Relaxed crystal structures

FeBe2Si (F-43m), relaxed in r2SCAN:
{"group": "F-43m", "cell": {"a": 5.352}, "sites": [["Fe", "4a", 0, 0, 0], ["Be", "4b", 0.5, 0.5, 0.5], ["Be", "4c", 0.25, 0.25, 0.25], ["Si", "4d", 0.75, 0.75, 0.75]]}

LiCoBeSi (F-43m), relaxed in r2SCAN:
{"group": "F-43m", "cell": {"a": 5.415}, "sites": [["Co", "4a", 0, 0, 0], ["Li", "4b", 0.5, 0.5, 0.5], ["Be", "4c", 0.25, 0.25, 0.25], ["Si", "4d", 0.75, 0.75, 0.75]]}

Li2NiSi (F-43m), relaxed in r2SCAN:
{"group": "F-43m", "cell": {"a": 5.668}, "sites": [["Ni", "4a", 0, 0, 0], ["Li", "4b", 0.5, 0.5, 0.5], ["Li", "4c", 0.25, 0.25, 0.25], ["Si", "4d", 0.75, 0.75, 0.75]]}

Li8Cr3Si6F6 (I4/mmm), relaxed in r2SCAN:
{"group": "I4/mmm", "cell": {"a": 2.977, "c": 53.924}, "sites": [["Cr", "2a", 0, 0, 0], ["Cr", "4e", 0, 0, 0.4303], ["Si", "4e", 0, 0, 0.4773], ["Si", "4e", 0, 0, 0.0481], ["Si", "4e", 0, 0, 0.0958], ["Li", "4e", 0, 0, 0.3757], ["Li", "4e", 0, 0, 0.1605], ["Li", "4e", 0, 0, 0.3037], ["Li", "4e", 0, 0, 0.2321], ["F", "4e", 0, 0, 0.3394], ["F", "4e", 0, 0, 0.1963], ["F", "4e", 0, 0, 0.2679]]}

Li8CrMn2Si6F6 (I4/mmm), relaxed in r2SCAN:
{"group": "I4/mmm", "cell": {"a": 2.936, "c": 53.964}, "sites": [["Cr", "2a", 0, 0, 0], ["Mn", "4e", 0, 0, 0.4311], ["Si", "4e", 0, 0, 0.4774], ["Si", "4e", 0, 0, 0.0482], ["Si", "4e", 0, 0, 0.0952], ["Li", "4e", 0, 0, 0.3767], ["Li", "4e", 0, 0, 0.1598], ["Li", "4e", 0, 0, 0.3041], ["Li", "4e", 0, 0, 0.232], ["F", "4e", 0, 0, 0.3401], ["F", "4e", 0, 0, 0.1959], ["F", "4e", 0, 0, 0.268]]}

Li13Cr3Mn2Si10HF10 (P4/mmm), relaxed in r2SCAN:
{"group": "P4/mmm", "cell": {"a": 2.965, "c": 44.106}, "sites": [["Cr", "1a", 0, 0, 0], ["Si", "2h", 0.5, 0.5, 0.0276], ["Si", "2g", 0, 0, 0.0582], ["Cr", "2h", 0.5, 0.5, 0.0859], ["Si", "2g", 0, 0, 0.1135], ["Si", "2h", 0.5, 0.5, 0.1444], ["Mn", "2g", 0, 0, 0.1697], ["Si", "2h", 0.5, 0.5, 0.2018], ["Li", "2g", 0, 0, 0.2358], ["F", "2g", 0, 0, 0.2802], ["Li", "2h", 0.5, 0.5, 0.28], ["F", "2h", 0.5, 0.5, 0.3239], ["Li", "2g", 0, 0, 0.324], ["F", "2g", 0, 0, 0.3678], ["Li", "2h", 0.5, 0.5, 0.3678], ["F", "2h", 0.5, 0.5, 0.4117], ["Li", "2g", 0, 0, 0.4117], ["F", "2g", 0, 0, 0.4556], ["Li", "2h", 0.5, 0.5, 0.4556], ["H", "1d", 0.5, 0.5, 0.5], ["Li", "1b", 0, 0, 0.5]]}

Li6Cr3Be2Si6F6 (I4/mmm), relaxed in r2SCAN:
{"group": "I4/mmm", "cell": {"a": 3.012, "c": 50.513}, "sites": [["Cr", "2a", 0, 0, 0], ["Cr", "4e", 0, 0, 0.4257], ["Si", "4e", 0, 0, 0.4759], ["Si", "4e", 0, 0, 0.0505], ["Si", "4e", 0, 0, 0.0994], ["Be", "4e", 0, 0, 0.38], ["Li", "4e", 0, 0, 0.1542], ["Li", "4e", 0, 0, 0.3068], ["Li", "4e", 0, 0, 0.231], ["F", "4e", 0, 0, 0.3449], ["F", "4e", 0, 0, 0.1929], ["F", "4e", 0, 0, 0.269]]}

Li21Cr6Mn2Si16H2F17 (I4/mmm), relaxed in r2SCAN:
{"group": "I4/mmm", "cell": {"a": 2.982, "c": 141.58}, "sites": [["F", "2a", 0, 0, 0], ["Li", "2b", 0, 0, 0.5], ["F", "4e", 0, 0, 0.4864], ["F", "4e", 0, 0, 0.0272], ["F", "4e", 0, 0, 0.4591], ["F", "4e", 0, 0, 0.0545], ["F", "4e", 0, 0, 0.4319], ["F", "4e", 0, 0, 0.0817], ["F", "4e", 0, 0, 0.4046], ["F", "4e", 0, 0, 0.109], ["H", "4e", 0, 0, 0.3771], ["Li", "4e", 0, 0, 0.0136], ["Li", "4e", 0, 0, 0.4728], ["Li", "4e", 0, 0, 0.0409], ["Li", "4e", 0, 0, 0.4455], ["Li", "4e", 0, 0, 0.0681], ["Li", "4e", 0, 0, 0.4183], ["Li", "4e", 0, 0, 0.0954], ["Li", "4e", 0, 0, 0.391], ["Li", "4e", 0, 0, 0.1229], ["Li", "4e", 0, 0, 0.3633], ["Si", "4e", 0, 0, 0.1472], ["Mn", "4e", 0, 0, 0.3428], ["Si", "4e", 0, 0, 0.1651], ["Si", "4e", 0, 0, 0.3253], ["Cr", "4e", 0, 0, 0.1833], ["Si", "4e", 0, 0, 0.3081], ["Si", "4e", 0, 0, 0.2014], ["Cr", "4e", 0, 0, 0.29], ["Si", "4e", 0, 0, 0.2186], ["Si", "4e", 0, 0, 0.2719], ["Cr", "4e", 0, 0, 0.2367], ["Si", "4e", 0, 0, 0.2547]]}

Li13Cr3Mn2Si10HF10 (P4mm), relaxed in r2SCAN:
{"group": "P4mm", "cell": {"a": 2.965, "c": 44.108}, "sites": [["Cr", "1a", 0, 0, 0], ["Si", "1b", 0.5, 0.5, 0.0276], ["Si", "1a", 0, 0, 0.0582], ["Cr", "1b", 0.5, 0.5, 0.0859], ["Si", "1a", 0, 0, 0.1135], ["Si", "1b", 0.5, 0.5, 0.1444], ["Mn", "1a", 0, 0, 0.1697], ["Si", "1b", 0.5, 0.5, 0.2018], ["Li", "1a", 0, 0, 0.2358], ["H", "1a", 0, 0, 0.2801], ["Li", "1b", 0.5, 0.5, 0.2803], ["F", "1b", 0.5, 0.5, 0.3249], ["Li", "1a", 0, 0, 0.325], ["F", "1a", 0, 0, 0.3689], ["Li", "1b", 0.5, 0.5, 0.3688], ["F", "1b", 0.5, 0.5, 0.4127], ["Li", "1a", 0, 0, 0.4127], ["F", "1a", 0, 0, 0.4566], ["Li", "1b", 0.5, 0.5, 0.4566], ["F", "1b", 0.5, 0.5, 0.5005], ["Li", "1a", 0, 0, 0.5005], ["F", "1a", 0, 0, 0.5444], ["Li", "1b", 0.5, 0.5, 0.5443], ["F", "1b", 0.5, 0.5, 0.5882], ["Li", "1a", 0, 0, 0.5882], ["F", "1a", 0, 0, 0.6321], ["Li", "1b", 0.5, 0.5, 0.6321], ["F", "1b", 0.5, 0.5, 0.676], ["Li", "1a", 0, 0, 0.6759], ["F", "1a", 0, 0, 0.7198], ["Li", "1b", 0.5, 0.5, 0.7199], ["Li", "1a", 0, 0, 0.7642], ["Si", "1b", 0.5, 0.5, 0.7982], ["Mn", "1a", 0, 0, 0.8303], ["Si", "1b", 0.5, 0.5, 0.8556], ["Si", "1a", 0, 0, 0.8865], ["Cr", "1b", 0.5, 0.5, 0.9141], ["Si", "1a", 0, 0, 0.9418], ["Si", "1b", 0.5, 0.5, 0.9724]]}
